Relaxed structures: I41/amd Mg2NF(001) on Fd-3m Ge(100)

1 cell of Mg2NF(001) on 1 of Ge(100), with [010] along [011]; the film is strained by −3.7% and −3.7% in the plane and +3.5% along its normal. The learned potential PET-MAD placed the film on the substrate, for up to three pairs of terminations. DFT then relaxed up to 6 Å on each side of the interface, with the rest of the substrate held and the rest of the film rigid, and the same atoms of each slab alone.

The interface (8 F, 16 Ge, 2 H, 16 Mg and 8 N atoms), relaxed in r2SCAN+rVV10:
50
Lattice="4.0008 0 0 0 4.0008 0 0 0 56" pbc="T T F"
H 1.194 2.016 6.648
H 2.812 2.007 6.653
Ge 0.005 2.009 7.592
Ge 0.003 0.008 8.97
Ge 2.004 0.005 10.379
Ge 2.001 2.005 11.8
Ge 0 2 13.217
Ge 0 0 14.631
Ge 2 0 16.046
Ge 2 2 17.46
Ge 0 2 18.875
Ge 0 0 20.289
Ge 2 0 21.704
Ge 2 2 23.118
Ge 0.003 2 24.539
Ge 3.928 4 25.964
Ge 1.911 4 27.421
Ge 2.851 1.999 28.525
Mg 0.521 1.997 30.37
N 2.483 1.997 30.8
F 0.494 3.997 30.884
Mg 2.497 3.997 31.167
Mg 2.49 1.997 32.966
F 0.489 1.997 33.359
N 2.494 3.997 33.36
Mg 0.494 3.997 33.768
Mg 2.496 3.997 35.523
F 2.496 1.997 35.937
N 0.495 3.997 35.941
Mg 0.495 1.996 36.357
Mg 0.495 3.996 38.106
N 0.495 1.996 38.523
F 2.495 3.995 38.525
Mg 2.496 1.995 38.94
Mg 0.496 1.996 40.688
N 2.496 1.996 41.107
F 0.495 3.997 41.102
Mg 2.496 3.997 41.523
Mg 2.495 1.996 43.272
F 0.495 1.994 43.691
N 2.495 3.996 43.689
Mg 0.495 3.996 44.106
Mg 2.495 3.995 45.833
F 2.495 1.995 46.145
N 0.494 3.995 46.288
Mg 0.493 1.994 46.7
Mg 0.493 3.994 48.543
N 0.492 1.994 48.799
Mg 2.492 1.994 49.323
F 2.49 3.994 49.446

The strained slab of I41/amd Mg2NF(001) alone (8 F, 16 Mg and 8 N atoms), relaxed in r2SCAN+rVV10:
32
Lattice="4.0008 0 0 0 4.0008 0 0 0 33.6" pbc="T T F"
F 0.513 3.994 7.176
Mg 0.514 1.994 7.29
N 2.514 1.994 7.793
Mg 2.514 3.994 8.066
Mg 2.515 1.994 9.905
N 2.516 3.994 10.308
F 0.515 1.994 10.435
Mg 0.515 3.995 10.774
Mg 2.516 3.995 12.507
F 2.516 1.995 12.921
N 0.515 3.995 12.925
Mg 0.516 1.994 13.341
Mg 0.515 3.994 15.09
N 0.515 1.994 15.508
F 2.516 3.993 15.509
Mg 2.516 1.994 15.925
Mg 0.516 1.995 17.673
N 2.516 1.994 18.091
F 0.516 3.995 18.087
Mg 2.516 3.995 18.507
Mg 2.516 1.994 20.256
F 0.515 1.993 20.675
N 2.516 3.994 20.674
Mg 0.515 3.994 21.091
Mg 2.515 3.994 22.817
F 2.515 1.993 23.13
N 0.515 3.993 23.272
Mg 0.513 1.993 23.684
Mg 0.513 3.993 25.528
N 0.512 1.992 25.784
Mg 2.513 1.992 26.308
F 2.51 3.992 26.43
